Relaxed point defects in PtCa2N2 (Immm)

Each is one defect in a periodic cell, named by the atoms that it adds and removes. Nearby atoms may have rearranged, and its site needn't be the most stable one. Unless it was free, the lattice is the bulk crystal's, which may come from another functional.

One N vacancy (Ca24N23Pt12, net moment 0.6 μB), relaxed in r2SCAN:
59
Lattice="9.6896 0 0 0 9.9625 0 -4.8448 0 9.3101" pbc="T T T"
Pt 0.019 0 0.01
Pt 4.826 0 0.01
Pt 0.01 3.321 0.01
Pt 4.835 3.321 0.01
Pt 0.01 6.642 0.01
Pt 4.835 6.642 0.01
N 0.014 1.65 1.378
N 4.831 1.65 1.378
N 0.002 4.981 1.365
N 4.843 4.981 1.365
N 0.014 8.312 1.378
N 4.831 8.312 1.378
Ca 2.422 1.776 1.568
Ca 2.422 8.187 1.568
Ca 7.267 1.675 1.653
Ca 2.422 4.981 1.659
Ca 7.267 4.981 1.67
Ca 7.267 8.287 1.653
Ca -0.041 0 2.994
Ca 4.886 0 2.994
Ca 0.005 3.318 3.003
Ca 4.84 3.318 3.003
Ca 0.005 6.645 3.003
Ca 4.84 6.645 3.003
N 7.267 0 3.289
N 2.422 3.308 3.282
N 7.267 3.32 3.303
N 7.267 6.642 3.303
N 2.422 6.655 3.282
Pt 2.422 1.558 4.638
Pt 2.422 4.981 4.638
Pt 2.422 8.404 4.638
Pt 7.267 1.663 4.652
Pt -2.422 4.981 4.657
Pt 7.267 8.299 4.652
N -2.422 0 6.008
N 2.422 0 5.988
N -2.422 3.319 6.011
N 2.422 3.293 5.97
N -2.422 6.644 6.011
N 2.422 6.67 5.97
Ca -0.021 0 6.332
Ca 4.866 0 6.332
Ca -0.012 3.32 6.334
Ca 4.857 3.32 6.334
Ca -0.012 6.643 6.334
Ca 4.857 6.643 6.334
Ca -2.422 1.653 7.639
Ca 2.422 4.981 7.633
Ca -2.422 8.309 7.639
Ca 2.422 1.658 7.665
Ca -2.422 4.981 7.652
Ca 2.422 8.304 7.665
N 0 1.66 7.959
N 4.845 1.66 7.959
N 0.009 4.981 7.965
N 4.836 4.981 7.965
N 0 8.303 7.959
N 4.845 8.303 7.959
